Relaxed point defects in La2Ru12P7 (P-6)

Each is one defect in a periodic cell, named by the atoms that it adds and removes. Nearby atoms may have rearranged, and its site needn't be the most stable one. Unless it was free, the lattice is the bulk crystal's, which may come from another functional.

One interstitial He atom (HeLa4P14Ru24), relaxed in r2SCAN with the lattice free:
43
Lattice="0 0 -7.9567 -4.7387 -8.2089 0 -4.7384 8.2087 0" pbc="T T T"
Ru -3.926 -5.822 -5.973
La -4.736 -2.747 -5.973
Ru -7.803 -1.913 -5.973
Ru -2.48 -0.508 -5.973
P -7.056 0.373 -5.973
Ru -4.883 1.065 -5.973
P -1.54 1.892 -5.973
Ru -3.226 3.428 -5.973
Ru -6.1 3.683 -5.973
P -5.613 5.911 -5.973
He -4.735 8.196 -5.973
Ru -5.801 -4.943 -3.98
P -3.479 -4.611 -3.987
P -6.978 -2.905 -3.986
Ru -2.303 -2.572 -3.98
Ru -6.105 -0.727 -3.979
P -3.751 -0.726 -3.987
Ru -2.945 1.416 -3.983
Ru -6.766 1.828 -3.983
P -4.736 2.725 -3.98
Ru -4.498 4.931 -3.983
La -4.736 8.197 -3.845
Ru -3.93 -5.874 -1.994
La -4.735 -2.748 -1.994
Ru -7.848 -1.883 -1.994
Ru -2.433 -0.485 -1.994
P -7.072 0.386 -1.994
Ru -4.881 1.048 -1.994
P -1.543 1.872 -1.994
Ru -3.212 3.44 -1.994
Ru -6.117 3.689 -1.994
P -5.596 5.918 -1.994
La -4.736 8.197 -0.144
Ru -5.801 -4.943 -0.009
P -3.479 -4.611 -0.002
P -6.978 -2.905 -0.002
Ru -2.303 -2.572 -0.009
Ru -6.105 -0.727 -0.009
P -3.751 -0.726 -0.002
Ru -2.945 1.416 -0.006
Ru -6.766 1.828 -0.005
P -4.736 2.725 -0.009
Ru -4.498 4.931 -0.006
